Orthorhombic Li2ZrGeN2O2 from first principles

This crystal was built from LiTiNO (Pmmn; itself a constructed crystal) by replacing Ti by Ge, then replacing 50% of the Ge by Zr in an ordered pattern.

The geometry is from r2SCAN (our DFT code, 500 eV cutoff) under symmetry constraints. Single-point runs followed with the hybrid HSE06 (our DFT code). Values from PBEsol (our DFT code) follow a separate relaxation.

Computing times, on virtual CPUs of a shared AMD EPYC server
Method | k-points | One run
r2SCAN (our DFT code) | 8×6×4 | 39 s on 1 CPU
PBEsol (our DFT code) | 8×6×4 | 23 s on 1 CPU
TASK (VASP) | 8×6×4 | not given
r2SCAN+D3(BJ) (our DFT code) | 8×6×4 | 30 s on 1 CPU
sX-LDA (VASP) | 5×3×2 | not given
HSE06 (our DFT code) | 5×3×2 | 29 s on 1 CPU
RPA@r2SCAN (VASP) | n/a | not given
One run is the wall time to compute the 8-atom cell from scratch, at fixed geometry with those k-points, plus any analysis of its bands, orbitals and charges, which differs between methods. The RPA's time for a cell covers about twenty starts of its program, on the primitive cell and several k-meshes, which count as one run.

A machine-learned potential finds that this structure, once disturbed, distorts and gains at least 63 meV per atom.

Property | Method and value
Band gap (eV) | r2SCAN gives 1.27, HSE06 gives 2.00, PBEsol gives 0.85
Formation energy (eV/atom) | r2SCAN gives −1.598, PBEsol gives −1.529
Volume per atom (Å³) | r2SCAN gives 10.06, PBEsol gives 10.00
Harmonic-mean electron mass (m_e) | r2SCAN gives 0.327, PBEsol gives 0.300
Long-wavelength refractive index | r2SCAN gives 2.42

In r2SCAN the gap is nearly direct; the valence edge is mainly N p.

At 0 K, r2SCAN finds it unstable, with imaginary vibration at the zone centre (down to 59i cm⁻¹). The RPA's numerical error is about 5 meV per atom in a crystal with a clear gap and 15 in one without, or at times three times that, so it doesn't resolve smaller differences. In RPA@r2SCAN (VASP), at the r2SCAN geometry, this crystal's formation energy from the elements is −1.563 eV/atom.

data_Li2ZrGeN2O2
_symmetry_space_group_name_H-M 'Pmm2'
_symmetry_Int_Tables_number 25
_cell_length_a 3.091
_cell_length_b 4.104
_cell_length_c 6.347
_cell_angle_alpha 90
_cell_angle_beta 90
_cell_angle_gamma 90
loop_
_atom_site_label
_atom_site_fract_x
_atom_site_fract_y
_atom_site_fract_z
Li1 0 0 0.1398
Li2 0.5 0.5 0.9326
N1 0 0.5 0.5587
N2 0.5 0 0.3791
O1 0 0.5 0.1417
O2 0.5 0 0.8571
Zr1 0 0 0.6358
Ge1 0.5 0.5 0.3552

Zr has 4 N at 2.11 to 2.25 and 2 O at 2.09 Å; Ge has 4 N at 2.01 to 2.06 and 2 O at 2.06 Å.